Relaxed surfaces of Al10Ag3Si4Na4 (P4/nmm)

Miller indices refer to the conventional cell with roughly a = 4.1 Å, c = 48.2 Å. A slab's termination, or an adsorbate's site, needn't be the most stable one. Unless it was free, the lattice is the bulk crystal's, which may come from another functional.

A (001) slab (6 Ag, 20 Al, 8 Na and 8 Si atoms), relaxed in r2SCAN with the first 33 atoms held:
42
Lattice="4.1148 0 0 0 4.1148 0 0 0 60.122" pbc="T T F"
Ag 1.029 1.029 11.65
Al 3.086 1.029 13.277
Al 1.029 3.086 13.277
Ag 3.086 3.086 15.099
Ag 1.029 1.029 15.262
Al 3.086 1.029 17.136
Al 1.029 3.086 17.136
Al 1.029 1.029 19.108
Al 3.086 3.086 19.117
Al 3.086 1.029 21.089
Al 1.029 3.086 21.089
Ag 3.086 3.086 22.963
Ag 1.029 1.029 23.125
Al 3.086 1.029 24.947
Al 1.029 3.086 24.947
Ag 3.086 3.086 26.575
Al 3.086 1.029 28.15
Al 1.029 3.086 28.15
Si 1.029 1.029 29.673
Na 3.086 3.086 30.815
Na 1.029 1.029 32.837
Si 3.086 3.086 33.941
Al 3.086 1.029 35.464
Al 1.029 3.086 35.464
Si 1.029 1.029 36.982
Na 3.086 3.086 38.115
Na 1.029 1.029 40.125
Si 3.086 3.086 41.253
Al 3.086 1.029 42.775
Al 1.029 3.086 42.775
Si 1.029 1.029 44.296
Na 3.086 3.086 45.424
Na 1.029 1.029 47.434
Na 1.029 1.029 7.464
Si 3.086 3.086 8.534
Al 3.086 1.029 10.074
Al 1.029 3.086 10.074
Si 3.086 3.086 48.563
Al 3.086 1.029 50.087
Al 1.029 3.086 50.087
Si 1.029 1.029 51.625
Na 3.086 3.086 52.687
